Relaxed structures from a DFT study of a vacancy of O next to a vacancy of Si in SiO2 (P3221)

They can include metastable forms and reference structures, such as a clean host or a free molecule. Learned potentials proposed many of the starting structures, and made any amorphous part.

A periodic cell (O95Si47), relaxed in HSE06:
142
Lattice="-12.2981 4.2602 0 -2.4596 -12.7805 0 7.3788 4.2602 10.8321" pbc="T T T"
Si -6.078 -10.417 0.041
Si -10.982 -2.041 0.022
Si -6.056 -2.023 0.04
Si -8.76 2.098 0.258
Si -3.34 -6.27 0.35
O -12.004 -6.109 0.473
O -7.059 -6.115 0.574
O -9.507 -1.726 0.59
O -4.636 -10.144 0.703
O -4.74 -1.544 0.819
O -9.537 -6.98 0.927
O -2.372 -2.469 0.931
O 0.083 -1.782 0.872
O -7.299 2.398 0.856
O -2.18 -10.994 1.048
O -7.108 -2.524 1.15
O -4.685 1.929 1.151
O -4.577 -6.738 1.283
O -11.869 -2.487 1.287
O -2.045 -5.979 1.35
O -9.835 1.738 1.447
Si -10.957 -6.625 1.596
Si -3.58 -10.703 1.785
Si -6.086 -6.524 1.795
Si -8.539 -2.204 1.792
Si -3.672 -2.196 1.826
Si -6.114 2.002 1.86
Si -11.257 2.183 2.117
O -11.519 -7.93 2.34
Si -0.8 -6.586 2.307
O -1.689 0.712 2.42
O -6.634 -7.876 2.481
O -4.231 -3.567 2.465
O -9.102 -3.543 2.454
O -6.462 0.557 2.459
O -1.338 -8.062 2.689
O -10.74 -5.526 2.735
O -6.132 -5.333 2.881
O -8.438 -1.073 2.942
O -3.41 -9.625 2.974
O -3.38 -1.182 3.039
O 1.173 -0.758 3.008
O -6.027 3.093 3.036
O 0.482 -3.177 3.278
Si -9.908 -4.414 3.521
Si -7.526 -8.554 3.642
Si -5.217 -4.21 3.575
Si -7.459 0.025 3.6
Si -2.539 0.056 3.619
Si -9.974 4.444 3.596
Si -2.499 -8.523 3.705
O -0.169 -5.935 3.736
O -0.785 -2.801 3.876
O -3.362 -7.224 4.115
O -6.169 -3.097 4.237
O -8.363 1.222 4.188
O -3.568 1.108 4.269
O 1.546 1.411 4.271
O -8.502 -7.507 4.356
O -10.985 -3.604 4.361
O -8.88 -4.988 4.605
O -4.343 -4.882 4.749
O -9.059 3.712 4.697
O -6.52 -0.563 4.767
O -1.538 -0.459 4.779
O -4.073 3.619 4.753
Si 0.789 -6.514 5.014
O -1.826 -9.087 5.055
Si -3.715 -6.235 5.337
Si -1.038 -1.906 5.293
Si -8.485 2.351 5.331
Si -8.526 -6.31 5.425
Si -6.283 -2.014 5.428
Si -3.621 2.233 5.425
Si 1.298 2.323 5.572
O 2.131 -5.854 5.804
O -2.156 2.427 6.047
O -7.055 2.639 6.009
O -7.095 -6.079 6.097
O -2.448 -5.793 6.209
O -2.267 -2.521 6.193
O 0.289 -1.71 6.178
O -4.706 -7.02 6.333
O -0.139 -6.859 6.28
O -7.601 -2.306 6.304
O -4.909 -2.021 6.266
O 2.702 2.549 6.297
O 2.801 -2.433 6.466
O 0.289 1.675 6.648
O -4.649 1.79 6.588
O -7.107 6.131 6.598
Si -9.035 -1.968 6.972
Si -6.038 -6.667 7.149
Si -3.596 -2.369 7.146
Si -1.38 -6.451 7.209
Si 1.41 -2.221 7.234
Si -1.179 1.974 7.241
Si -6.116 2.075 7.194
Si 3.79 2.033 7.359
O 2.88 -7.605 7.749
O 0.932 -3.651 7.786
O -6.728 0.719 7.788
O -1.676 0.614 7.92
O -4.09 4.771 7.865
O -1.973 -7.717 7.992
O -3.89 -3.726 7.988
O 3.421 0.613 8.02
O 3.533 -5.086 8.137
O -3.446 -1.193 8.249
O -5.78 -5.541 8.255
O -0.953 -5.386 8.324
O -1.192 3.124 8.367
O -6.051 3.156 8.391
O 1.641 -1.216 8.482
O 3.86 3.144 8.519
Si -0.037 -4.229 8.93
Si -7.602 0.012 8.943
Si 2.293 -8.4 9.025
Si -4.939 -4.413 9.017
Si -2.626 -0.049 9.028
Si -5.062 4.246 9.037
Si -0.303 4.23 9.12
Si 2.573 -0.097 9.2
O -0.986 -3.041 9.448
O -5.989 -3.364 9.623
O -5.903 5.475 9.636
O -3.585 1.054 9.726
O 1.365 -7.361 9.817
O -6.616 -0.922 9.796
O 1.613 1 9.882
O 4.203 -3.157 10.036
O -1.279 5.148 10.021
O 0.777 3.509 10.064
O 5.845 3.742 10.051
O 0.838 -4.794 10.155
O -1.7 -0.657 10.202
O -4.202 3.568 10.218
O -4.208 -5.081 10.285
O 3.571 -0.697 10.335
Si -6.085 -2.147 10.668
Si -1.117 -2.063 10.717
Si 6.158 2.324 10.78

A periodic cell (O95Si47, charge +2), relaxed in HSE06:
142
Lattice="-12.2981 4.2602 0 -2.4596 -12.7805 0 7.3788 4.2602 10.8321" pbc="T T T"
Si -6.053 -10.519 0.003
Si -5.999 -2.099 0.008
Si -10.97 -2.036 0.007
Si -1.11 -2.022 0.032
Si -8.484 2.222 0.023
O -2.158 -6.248 0.393
O -11.972 2.708 0.545
O -4.57 -10.314 0.579
O -7.06 -6.048 0.596
O -4.483 -1.942 0.607
O -9.486 -1.812 0.592
O -11.999 -5.89 0.658
O -7.061 2.458 0.711
O -4.61 -6.794 1.131
O -9.57 1.708 1.102
O -2.115 -11.003 1.157
O -9.543 -6.664 1.18
O -7.009 -2.49 1.196
O -11.985 -2.417 1.208
O -4.572 1.813 1.197
O -1.932 -2.657 1.466
Si -1.215 -6.495 1.671
Si -10.985 2.137 1.71
Si -3.573 -10.738 1.774
Si -6.064 -6.525 1.77
Si -10.993 -6.384 1.824
Si -8.492 -2.22 1.797
Si -3.597 -2.26 1.895
Si -6.021 2.014 1.868
O 0.512 -3.427 2.255
O -6.597 -7.864 2.475
O -11.511 -7.767 2.462
O -1.646 -7.771 2.533
O -9.026 -3.557 2.511
O -6.471 0.619 2.525
O -1.635 0.685 2.467
O -1.405 -5.16 2.595
O -4.023 -3.628 2.584
Si -1.008 -3.635 2.688
O -3.527 -9.578 2.89
O -5.979 -5.36 2.886
O 1.427 -1.064 2.894
O -8.455 -1.034 2.875
O -3.51 -1.039 2.904
O -10.912 -5.265 2.992
O -5.991 3.153 3.001
Si -7.534 -8.472 3.64
Si -2.615 -8.472 3.607
Si -5.107 -4.249 3.627
Si -7.524 0.047 3.608
Si -2.61 0.118 3.609
Si -9.979 4.348 3.592
Si -9.925 -4.193 3.679
O -1.385 -3 4.084
O -6.036 -3.071 4.178
O -8.446 1.235 4.175
O -3.566 1.239 4.233
O 1.319 1.176 4.228
O -3.599 -7.364 4.255
O -8.486 -7.341 4.274
O -10.793 -2.961 4.414
O -1.729 -9.11 4.792
O -4.254 -4.884 4.843
O -9.011 -4.848 4.817
O -6.723 -0.632 4.833
O -1.729 -0.527 4.795
O -9.073 3.71 4.758
O -4.146 3.717 4.82
Si -1.286 -1.97 5.345
Si -3.732 -6.28 5.412
Si -6.227 -2.044 5.413
Si -8.559 2.312 5.37
Si -3.653 2.318 5.439
Si 1.256 2.274 5.404
Si -8.538 -6.247 5.453
O 1.492 -7.286 5.82
O 0.204 -1.904 5.922
O 2.718 2.505 6.037
O -7.071 -6.029 6.087
O -2.224 -6.018 6.064
O -7.132 2.545 6.072
O -2.203 2.548 6.105
O -4.825 -1.829 6.167
O 2.325 -6.239 6.296
O -7.324 -2.682 6.406
O -2.29 -2.503 6.477
O 2.694 -2.5 6.469
O -4.673 1.775 6.561
O 0.258 1.759 6.563
O -7.1 6.073 6.612
O -4.622 -6.784 6.652
Si 1.242 -2.269 7.107
Si -8.674 -2.457 7.242
Si -3.703 -2.291 7.223
Si -6.13 2 7.211
Si -1.192 1.977 7.221
Si 3.711 1.997 7.2
Si -6.105 -6.524 7.271
Si -1.601 -6.463 7.421
O 0.758 -3.623 7.836
O -6.666 0.613 7.821
O -1.75 0.604 7.832
O 3.217 0.6 7.818
O -1.667 -7.957 7.866
O -4.097 -3.715 7.875
O -4.195 4.892 7.907
O 3.279 -8.069 8.047
O 1.282 -1.107 8.225
O 3.806 -5.491 8.255
O -6.007 -5.416 8.435
O -0.989 -5.421 8.374
O -3.574 -1.187 8.387
O -6.036 3.096 8.399
O -1.055 3.052 8.433
O 3.704 3.097 8.39
Si -7.599 -0.079 8.937
Si 2.273 -0.062 8.942
Si -0.088 -4.211 9.05
Si -2.642 -0.034 9.015
Si 2.19 -8.609 9.108
Si -5.034 -4.291 9.056
Si -0.105 4.142 9.097
Si -5.083 4.201 9.054
O 3.663 -3.281 9.572
O 1.308 -7.396 9.682
O -1.109 -3.168 9.701
O -5.919 -3.129 9.707
O -3.58 1.076 9.71
O 1.377 1.059 9.679
O -0.956 5.373 9.678
O -6.013 5.307 9.812
O 3.201 -0.753 10.065
O -6.655 -0.664 10.108
O -1.646 -0.636 10.128
O -4.068 -4.936 10.177
O 0.829 -4.877 10.174
O -4.095 3.6 10.169
O 0.915 3.569 10.189
O 5.401 3.471 10.376
Si 3.701 -2.141 10.705
Si -6.047 -1.969 10.82
Si -1.158 -1.995 10.826

A periodic cell (O95Si47, charge -2), relaxed in HSE06:
142
Lattice="-12.2981 4.2602 0 -2.4596 -12.7805 0 7.3788 4.2602 10.8321" pbc="T T T"
Si -8.538 -6.342 0.066
Si -6.064 -1.926 0.091
Si -6.078 -10.696 0.169
Si -3.383 -6.139 0.26
O -12.047 -6.039 0.53
O -11.953 2.631 0.541
O -7.017 2.552 0.53
O -9.502 -1.81 0.58
O -7.077 -6.126 0.709
O -4.63 -10.558 0.841
O -4.659 -1.573 0.766
O -2.196 -2.286 0.996
O -9.5 1.824 1.114
O -2.12 -11.075 1.202
O -9.599 -6.65 1.237
O -4.551 -6.724 1.216
O -2.087 -5.807 1.179
O -11.974 -2.476 1.163
O -7.075 -2.477 1.212
O -4.66 1.685 1.329
Si -11.043 1.875 1.73
Si -6.012 -6.528 1.847
Si -11.096 -6.394 1.795
Si -8.558 -2.252 1.809
Si -3.576 -2.157 1.798
Si -6.146 2.091 1.794
Si -3.525 -10.899 1.964
Si -0.917 -6.474 2.164
O -11.59 0.512 2.168
O -4.154 -3.528 2.442
O -6.816 0.798 2.439
O -1.575 -7.954 2.46
O -6.423 -7.919 2.545
O -11.576 -7.752 2.511
O -9.048 -3.637 2.451
O -1.384 0.513 2.743
O -11.112 -5.172 2.848
O -5.999 -5.345 2.94
O 1.415 -1.191 2.874
O -6.076 3.305 2.856
O -3.482 -9.665 3.002
O -8.498 -1.125 2.956
O -3.42 -1.112 3.007
Si -7.38 -8.649 3.617
Si -2.511 -8.529 3.624
O -0.511 -5.859 3.587
Si -5.093 -4.18 3.588
Si -10.107 -4.119 3.59
Si -7.614 0.043 3.602
Si -10.037 4.214 3.564
Si -2.189 -0.424 3.787
O -10.82 -2.859 4.224
O -3.375 -7.332 4.274
O -6.095 -3.131 4.291
O 1.271 1.018 4.286
O -1.247 -1.609 4.36
O -8.577 1.05 4.397
O -4.02 3.054 4.416
O -8.084 -7.511 4.506
O -9.244 -5.045 4.627
O -6.473 -0.543 4.586
O -4.128 -4.841 4.698
O -9.058 3.614 4.717
O -1.648 -9.213 4.798
Si 0.58 -5.8 4.95
O -2.908 0.572 4.857
O -0.112 -4.131 5.278
Si -8.58 -6.268 5.416
Si -3.75 -6.243 5.397
Si -6.281 -1.937 5.378
Si 1.261 2.16 5.419
Si -0.846 -2.712 5.53
Si -3.46 1.968 5.468
Si -8.585 2.265 5.45
O 2.071 -5.486 5.948
O -7.081 2.465 6.013
O -0.174 -6.683 6.112
O 2.716 2.335 6.058
O -5.001 -6.844 6.205
O -7.638 -2.138 6.237
O -4.883 -1.853 6.189
O -2.204 2.637 6.224
O -7.321 -5.721 6.263
O -2.294 -2.793 6.33
O -2.621 -5.943 6.483
O 0.158 -1.829 6.479
O -4.63 1.659 6.534
O -7.142 5.897 6.496
O 0.248 1.726 6.592
O 2.753 -2.359 6.69
Si -9.092 -1.798 6.946
Si -3.646 -2.378 7.104
Si -6.228 -6.495 7.167
Si -1.29 -6.476 7.21
Si -6.078 1.959 7.173
Si 3.761 1.958 7.212
Si -1.157 2.042 7.297
Si 1.351 -2.234 7.474
O 2.84 -7.463 7.718
O -4.283 4.874 7.732
O -4.185 -3.7 7.836
O -6.596 0.597 7.848
O -1.591 -7.906 7.912
O -1.688 0.668 7.916
O 3.339 0.631 8.011
O 3.552 -5.023 8.194
O 0.985 -3.604 8.224
O -3.398 -1.24 8.23
O 3.856 3.191 8.235
O -6.028 3.077 8.33
O -5.883 -5.556 8.418
O -0.893 -5.441 8.382
O -1.014 3.133 8.46
O 1.513 -1.114 8.627
Si 2.292 -8.422 8.892
Si -5.055 -4.322 9.025
Si -2.58 -0.097 9.012
Si -7.605 0.062 8.991
Si -5.074 4.205 8.97
Si -0.1 4.304 9.062
Si -0.045 -4.354 9.194
Si 2.464 0.032 9.222
O -1.054 5.47 9.612
O -6.067 -3.249 9.655
O -5.959 5.323 9.7
O -3.55 0.95 9.761
O 1.51 1.191 9.806
O 5.872 3.641 9.822
O 1.326 -7.558 9.855
O -1.082 -3.309 9.856
O 4.166 -2.952 9.881
O -6.784 -0.834 10.043
O -4.048 3.503 9.985
O -1.593 -0.753 10.106
O -4.058 -4.814 10.176
O 0.775 3.695 10.265
O 0.841 -5.034 10.361
O 3.443 -0.521 10.385
Si 6.302 2.333 10.709
Si -6.14 -2.099 10.779
Si -3.601 2.198 10.814
Si -1.137 6.562 10.805

A periodic cell (O95Si47, charge -1, net moment 1 μB), relaxed in HSE06:
142
Lattice="-12.2981 4.2602 0 -2.4596 -12.7805 0 7.3788 4.2602 10.8321" pbc="T T T"
Si -6.057 -10.473 0.037
Si -6.004 -2.029 0.049
Si -10.974 -1.984 0.052
Si -8.589 2.167 0.086
Si -3.319 -6.244 0.365
O -12.006 -6.102 0.489
O -7.079 -6.107 0.605
O -9.48 -1.692 0.586
O -12.016 2.619 0.617
O -4.597 -10.209 0.658
O -7.107 2.471 0.656
O -4.649 -1.609 0.789
O -9.555 -6.945 1.025
O -2.212 -2.367 0.987
O -2.152 -10.998 1.115
O -7.073 -2.491 1.16
O -9.632 1.795 1.243
O -4.596 1.808 1.191
O -4.574 -6.719 1.272
O -11.857 -2.445 1.308
O -2.039 -5.953 1.365
Si -11.007 -6.627 1.65
Si -3.575 -10.712 1.802
Si -6.073 -6.493 1.807
Si -8.529 -2.219 1.778
Si -3.565 -2.202 1.827
Si -6.073 1.994 1.784
Si -11.145 1.997 1.867
O -11.604 -7.946 2.338
Si -0.787 -6.532 2.327
O -6.603 0.591 2.349
O -9.094 -3.599 2.369
O -6.605 -7.844 2.508
O -4.133 -3.579 2.463
O 0.562 -3.601 2.481
O -1.668 0.718 2.462
O -1.336 -8.023 2.685
O -10.823 -5.516 2.793
O -3.445 -9.572 2.934
O -6.083 -5.286 2.875
O -3.383 -1.172 3.042
O -8.455 -1.136 2.972
O 1.261 -1.091 2.989
O -5.989 3.079 2.967
Si -9.896 -4.413 3.494
Si -7.505 -8.58 3.624
Si -5.138 -4.185 3.578
Si -7.518 0.04 3.55
Si -10.049 4.278 3.555
Si -2.482 -8.53 3.693
Si -2.488 0.008 3.658
O -0.172 -5.951 3.763
O -3.331 -7.252 4.185
O -6.075 -3.057 4.243
O -8.424 1.202 4.187
O 1.37 1.195 4.224
O -3.521 1.051 4.327
O -8.497 -7.57 4.368
O -10.857 -3.518 4.375
O -0.891 -3.179 4.39
O -8.843 -5.038 4.527
O -6.504 -0.505 4.674
O -4.051 3.572 4.719
O -9.062 3.696 4.696
O -4.301 -4.889 4.758
O -1.472 -0.537 4.766
O -1.8 -9.208 4.984
Si 0.828 -6.447 5.002
Si -8.544 2.32 5.341
Si -8.511 -6.335 5.392
Si -3.68 -6.23 5.379
Si -1.083 -1.986 5.423
Si -6.274 -1.93 5.385
Si -3.61 2.206 5.438
Si 1.249 2.168 5.499
O 2.14 -5.748 5.802
O -7.107 2.585 6.027
O -7.08 -6.09 6.065
O -2.164 2.438 6.096
O -7.61 -2.229 6.236
O 2.694 2.364 6.16
O -0.073 -6.844 6.273
O -2.417 -5.807 6.26
O -4.951 -1.832 6.283
O -4.689 -6.984 6.385
O -2.331 -2.363 6.429
O 0.207 -1.623 6.37
O 2.728 -2.454 6.465
O 0.264 1.596 6.639
O -4.668 1.795 6.583
O -7.093 6.138 6.572
Si -9.03 -1.91 6.944
Si -6.054 -6.666 7.156
Si -1.315 -6.482 7.206
Si -3.71 -2.259 7.224
Si -6.133 2.059 7.199
Si 1.369 -2.219 7.296
Si -1.185 1.915 7.26
Si 3.777 2.009 7.29
O 2.888 -7.568 7.685
O -6.7 0.694 7.816
O -4.119 4.756 7.829
O -1.836 -7.837 7.893
O -4.08 -3.68 7.895
O 0.914 -3.651 7.882
O -1.757 0.577 7.927
O 3.453 0.623 8.041
O 3.541 -5.068 8.147
O -5.866 -5.56 8.301
O -0.934 -5.448 8.371
O -3.616 -1.165 8.418
O -6.064 3.144 8.391
O -1.105 3.051 8.397
O 3.796 3.205 8.367
O 1.712 -1.251 8.554
Si 2.27 -8.39 8.93
Si -5.002 -4.402 8.995
Si -0.063 -4.262 8.997
Si -7.598 0.015 8.969
Si -5.077 4.247 9.025
Si -2.679 -0.046 9.087
Si -0.19 4.193 9.059
Si 2.611 -0.091 9.222
O -1.04 -3.107 9.542
O -5.937 5.467 9.609
O 1.352 -7.358 9.748
O -6.034 -3.391 9.687
O -6.649 -0.937 9.841
O -3.584 1.094 9.779
O -1.139 5.218 9.847
O 1.617 0.992 9.882
O 5.813 3.732 9.94
O 4.22 -3.128 10.043
O -4.062 -5.007 10.139
O 0.858 3.52 10.075
O 0.806 -4.829 10.232
O -1.714 -0.676 10.219
O -4.187 3.602 10.198
O 3.617 -0.652 10.368
Si -6.093 -2.155 10.708
Si 6.253 2.373 10.727
Si -1.149 -2.076 10.772

A periodic cell (O95Si47, charge +2, net moment 2 μB), relaxed in HSE06:
142
Lattice="-12.2981 4.2602 0 -2.4596 -12.7805 0 7.3788 4.2602 10.8321" pbc="T T T"
Si -6.001 -10.531 0.077
Si -13.407 -6.584 0.058
Si -5.911 -2.136 0.057
Si -10.976 -1.858 0.073
Si -3.176 -6.459 0.386
O -11.952 -6.066 0.49
O -6.985 -6.048 0.527
O -12.148 2.423 0.456
O -6.889 2.566 0.496
O -4.528 -10.339 0.702
O -9.584 -1.432 0.735
O -9.537 2.245 0.748
O -7.213 -2.489 0.923
O -2.342 -2.324 0.89
O -9.457 -6.768 1.028
O -4.791 -1.546 1.047
Si -10.845 3.125 0.967
O -4.523 -6.764 1.224
O -11.848 -2.602 1.204
O -2.087 -10.969 1.299
O -4.511 1.74 1.256
O -1.973 -6.059 1.433
Si -10.895 -6.507 1.666
Si -8.55 -2.169 1.734
Si -6.009 2.03 1.745
Si -6.011 -6.464 1.759
Si -3.553 -10.669 1.932
Si -3.581 -2.167 1.904
O -6.729 0.691 2.247
O -11.399 -7.88 2.316
Si -0.698 -6.622 2.319
O -9.124 -3.569 2.273
O -6.602 -7.791 2.464
O 1.301 -0.739 2.503
O -4.022 -3.571 2.565
O -1.523 0.773 2.71
O -10.829 -5.43 2.828
O -6.002 -5.257 2.829
O -3.47 -9.43 2.948
O -1.232 -8.046 2.865
O -5.982 3.126 2.914
O -8.359 -1.201 2.998
O -3.207 -1.191 3.124
O -0.605 -2.984 3.437
Si -9.972 4.381 3.438
Si -9.846 -4.338 3.482
Si -7.529 0.076 3.496
Si -7.527 -8.504 3.569
O -0.012 -5.833 3.629
Si -5.113 -4.164 3.608
Si -2.482 -8.47 3.788
Si -2.505 0.078 3.773
O -8.541 1.144 4.133
O 1.439 1.268 4.126
O -6.057 -2.997 4.204
O -8.541 -7.501 4.289
O -3.285 -7.175 4.3
O -3.614 1.119 4.281
O -10.793 -3.454 4.388
O -8.77 -4.964 4.488
O -0.802 -3.27 4.575
O -6.47 -0.408 4.604
O -9.168 3.608 4.579
O -4.12 3.651 4.719
O -4.362 -4.85 4.86
Si 0.852 -6.391 4.968
O -1.896 -9.239 5.072
O -1.637 -0.393 5.073
Si -8.54 -6.292 5.347
Si -6.334 -1.851 5.304
Si -8.714 2.236 5.295
Si -3.757 2.259 5.408
Si -3.715 -6.175 5.488
Si 1.227 2.138 5.461
O 2.086 -5.66 5.821
O -0.183 -6.787 6.124
O -7.132 -6.108 6.093
O -7.672 -2.155 6.14
O -2.324 2.458 6.139
O -7.359 2.396 6.151
O 2.394 -2.463 6.27
O -5.046 -1.688 6.26
O 2.584 2.298 6.258
O -2.487 -5.704 6.411
O 0.14 1.426 6.443
O -4.724 -6.937 6.496
Si -1.442 -1.014 6.518
O -4.824 1.762 6.495
O -7.171 6.165 6.472
O 0.03 -1.465 6.829
O -2.539 -2.115 6.91
Si -9.068 -1.889 6.912
Si -1.22 1.903 7.126
Si -6.136 -6.678 7.201
Si -1.325 -6.493 7.199
Si -6.248 1.933 7.227
Si 3.761 1.976 7.3
Si 1.325 -2.244 7.429
Si -4.067 -1.992 7.46
O 2.839 -7.568 7.6
O -1.805 0.345 7.638
O -1.843 -7.911 7.778
O 0.887 -3.702 7.921
O -4.168 4.74 7.889
O -6.612 0.538 7.951
O 3.512 0.578 8.06
O 3.536 -5.114 8.167
O -4.634 -3.268 8.241
O -0.83 -5.592 8.431
O -6.013 -5.54 8.377
O -1.004 2.853 8.379
O -6.11 3.056 8.369
O 3.799 3.181 8.363
O 1.894 -1.375 8.65
O -3.954 -0.819 8.566
Si 2.248 -8.376 8.865
Si -7.508 -0.258 9.033
Si 0 3.997 8.972
Si -5.206 4.21 9.011
Si -4.968 -4.565 9.064
Si -0.029 -4.358 9.065
Si -2.712 0.027 9.097
Si 2.843 -0.231 9.285
O -3.602 -5.27 9.458
O -6.15 5.424 9.48
O -1.023 -3.199 9.592
O -6.663 -1.551 9.644
O 1.364 -7.367 9.741
O -3.258 1.389 9.673
O 1.153 3.251 9.786
O 5.834 3.757 9.851
O -1.642 -0.708 10.014
O -0.849 4.94 9.962
O 3.941 -0.942 10.232
O 1.956 0.774 10.17
O 0.873 -4.866 10.303
O 4.488 -3.533 10.292
O -4.376 3.656 10.282
O -5.717 -4.046 10.562
Si 6.084 2.333 10.58
Si -0.868 6.402 10.603
Si -1.049 -2.054 10.719

A periodic cell (O95Si47, charge +1, net moment 1 μB), relaxed in HSE06:
142
Lattice="-12.2981 4.2602 0 -2.4596 -12.7805 0 7.3788 4.2602 10.8321" pbc="T T T"
Si -13.434 -6.246 0.001
Si -8.535 -6.247 -0.001
Si -10.978 -2.028 0.003
Si -1.111 -2.012 0.026
Si -8.481 2.211 0.013
O -2.161 -6.249 0.384
O -11.972 2.709 0.541
O -4.597 -10.285 0.585
O -7.066 -6.022 0.62
O -4.472 -1.945 0.594
O -9.501 -1.803 0.594
O -12.006 -5.922 0.674
O -7.069 2.466 0.726
O -4.614 -6.789 1.119
O -6.997 -2.459 1.148
O -9.563 1.738 1.128
O -2.142 -10.987 1.167
O -9.539 -6.677 1.185
O -11.993 -2.427 1.2
O -4.58 1.788 1.188
O -1.93 -2.65 1.461
Si -1.221 -6.498 1.666
Si -10.985 2.147 1.712
Si -3.601 -10.709 1.78
Si -6.061 -6.518 1.777
Si -10.985 -6.403 1.832
Si -8.474 -2.226 1.763
Si -3.601 -2.265 1.889
Si -6.026 2.002 1.863
O 0.512 -3.418 2.258
O -8.972 -3.598 2.441
O -6.593 -7.866 2.468
O -11.494 -7.778 2.494
O -1.661 -7.768 2.526
O -6.479 0.611 2.533
O -1.657 0.708 2.47
O -1.403 -5.154 2.576
O -4.012 -3.635 2.583
Si -1.008 -3.631 2.685
O -3.549 -9.552 2.897
O -5.954 -5.37 2.905
O -8.445 -1.067 2.872
O -3.511 -1.043 2.9
O 1.401 -1.047 2.894
O -10.893 -5.264 2.98
O -5.971 3.134 3.005
Si -7.517 -8.486 3.636
Si -2.631 -8.448 3.622
Si -9.869 -4.203 3.628
Si -7.528 0.023 3.61
Si -2.613 0.112 3.612
Si -9.985 4.339 3.607
Si -5.071 -4.269 3.653
O -1.39 -3.004 4.082
O -6.005 -3.078 4.183
O -8.461 1.199 4.187
O 1.327 1.174 4.242
O -8.477 -7.368 4.279
O -3.592 -7.342 4.282
O -10.686 -2.936 4.342
O -3.572 1.218 4.256
O -1.724 -9.115 4.772
O -8.96 -4.863 4.767
O -6.728 -0.653 4.838
O -1.715 -0.537 4.782
O -9.098 3.669 4.77
O -4.124 3.706 4.811
O -4.224 -4.883 4.869
Si -1.278 -1.979 5.347
Si -8.521 -6.254 5.441
Si -6.187 -2.051 5.416
Si -8.581 2.273 5.384
Si -3.641 2.313 5.449
Si 1.257 2.284 5.408
Si -3.645 -6.262 5.478
O 1.613 -7.274 5.746
O 0.216 -1.917 5.915
O 2.722 2.516 6.034
O -7.068 -6.034 6.09
O -2.179 -5.996 6.077
O -4.778 -1.79 6.142
O -7.15 2.518 6.078
O -2.196 2.535 6.116
O 2.449 -6.227 6.215
O -7.239 -2.702 6.451
O -2.273 -2.491 6.492
O 2.681 -2.547 6.487
O -4.622 -6.793 6.648
O -4.676 1.79 6.568
O 0.264 1.756 6.562
O -7.102 6.084 6.59
Si 1.223 -2.311 7.122
Si -1.141 -6.512 7.221
Si -8.622 -2.463 7.231
Si -3.69 -2.277 7.227
Si -6.133 2.003 7.216
Si -1.174 1.995 7.243
Si 3.715 2.002 7.192
Si -6.084 -6.528 7.264
O -1.687 -7.922 7.827
O 0.707 -3.648 7.843
O -6.647 0.613 7.838
O -1.727 0.612 7.848
O 3.223 0.596 7.797
O -4.135 -3.678 7.875
O -4.2 4.894 7.904
O 3.282 -8.068 8.025
O 1.288 -1.124 8.218
O 3.838 -5.504 8.258
O -6.013 -5.418 8.433
O -1.138 -5.422 8.437
O -3.563 -1.17 8.39
O -6.051 3.11 8.394
O -1.034 3.061 8.445
O 3.725 3.086 8.394
Si -7.582 -0.088 8.945
Si 2.276 -0.067 8.921
Si -0.187 -4.267 9.032
Si -2.631 -0.02 9.023
Si -5.09 4.212 9.049
Si -0.068 4.207 9.035
Si 2.197 -8.598 9.097
Si -5.036 -4.299 9.056
O 3.671 -3.295 9.573
O 1.325 -7.385 9.674
O -5.938 -3.155 9.732
O -1.114 -3.133 9.7
O -3.583 1.093 9.698
O 1.395 1.062 9.656
O -0.996 5.313 9.742
O -6.023 5.32 9.804
O 3.21 -0.761 10.041
O -6.637 -0.67 10.116
O 0.956 3.595 10.136
O -4.075 -4.942 10.178
O 0.782 -4.872 10.175
O -1.659 -0.616 10.161
O -4.121 3.607 10.177
O 5.414 3.49 10.368
Si 3.699 -2.145 10.695
Si 1.302 -6.244 10.823
Si 1.394 2.196 10.792
